Relaxed structures: Fm-3m Cu(100) on Fm-3m YP(100)

5 cells of Cu(100) on 2 of YP(100), with [031] along [001]; the film is strained by +0.5% and +0.5% in the plane and −0.6% along its normal. The learned potential PET-MAD placed the film on the substrate, for up to three pairs of terminations. DFT then relaxed up to 6 Å on each side of the interface, with the rest of the substrate held and the rest of the film rigid, and the same atoms of each slab alone.

The interface (Cu35P10Y10), relaxed in r2SCAN+rVV10:
55
Lattice="4.009 4.009 0 -4.009 4.009 0 0 0 38.4" pbc="T T F"
P -2.004 2.008 7.151
P 2.005 2.008 7.151
Y -0.001 0.004 7.27
Y 0 4.013 7.27
Y -2.005 2.006 9.997
Y 2.004 2.006 9.997
P -0.003 4.011 10.024
P 4.006 4.011 10.024
Y 0 0 12.842
P -2.005 2.005 12.842
P 2.005 2.005 12.842
Y 0 4.009 12.842
P -0.001 4.009 15.646
P 0 0 15.669
Y -2.005 2.005 15.666
Y 2.004 2.005 15.666
Y -0.001 0.001 18.423
Y -0.001 4.009 18.355
P -2.006 2.005 18.613
P 2.003 2.005 18.613
Cu 0.805 2.336 20.694
Cu -1.675 3.203 20.694
Cu 1.67 4.816 20.695
Cu -0.809 5.681 20.694
Cu 4.006 4.009 21.117
Cu -0.002 4.009 22.411
Cu -0.809 1.672 22.581
Cu 2.335 3.201 22.582
Cu -2.34 4.815 22.581
Cu 0.805 6.347 22.581
Cu 0.789 2.412 24.334
Cu -1.599 3.218 24.334
Cu 4.007 4.009 24.319
Cu 1.595 4.8 24.334
Cu -0.794 5.606 24.334
Cu -0.804 1.603 26.11
Cu 2.403 3.207 26.11
Cu -0.002 4.009 26.11
Cu -2.408 4.81 26.11
Cu 0.8 6.414 26.11
Cu 0.8 2.405 27.852
Cu -1.606 3.207 27.852
Cu 4.007 4.009 27.852
Cu 1.601 4.811 27.852
Cu -0.804 5.613 27.852
Cu -0.806 1.601 29.619
Cu 2.401 3.205 29.619
Cu -0.004 4.006 29.619
Cu -2.409 4.808 29.619
Cu 0.798 6.412 29.619
Cu 0.799 2.402 31.326
Cu -1.607 3.204 31.326
Cu 4.006 4.006 31.326
Cu 1.6 4.807 31.326
Cu -0.805 5.609 31.326

The strained slab of Fm-3m Cu(100) alone (Cu35), relaxed in r2SCAN+rVV10:
35
Lattice="4.009 4.009 0 -4.009 4.009 0 0 0 24" pbc="T T F"
Cu 0.801 2.401 6.753
Cu -1.603 3.202 6.753
Cu 1.605 4.807 6.753
Cu -0.802 5.608 6.753
Cu 0.001 8.014 6.753
Cu -0.801 1.599 8.469
Cu 2.406 3.203 8.467
Cu 0 4.005 8.468
Cu -2.405 4.807 8.468
Cu 0.802 6.41 8.468
Cu 0.802 2.402 10.237
Cu -1.603 3.204 10.236
Cu 1.604 4.807 10.236
Cu -0.802 5.609 10.237
Cu 0 8.014 10.236
Cu -0.801 1.6 12.001
Cu 2.406 3.204 12.001
Cu 0.001 4.005 12.001
Cu -2.405 4.807 12.001
Cu 0.802 6.411 12.001
Cu 0.803 2.402 13.742
Cu -1.603 3.204 13.742
Cu 1.604 4.808 13.742
Cu -0.801 5.609 13.742
Cu 0.001 8.015 13.742
Cu -0.803 1.598 15.51
Cu 2.404 3.201 15.51
Cu -0.001 4.003 15.51
Cu -2.406 4.805 15.51
Cu 0.801 6.409 15.51
Cu 0.802 2.399 17.216
Cu -1.604 3.201 17.216
Cu 1.603 4.804 17.216
Cu -0.802 5.606 17.216
Cu 0 8.011 17.216
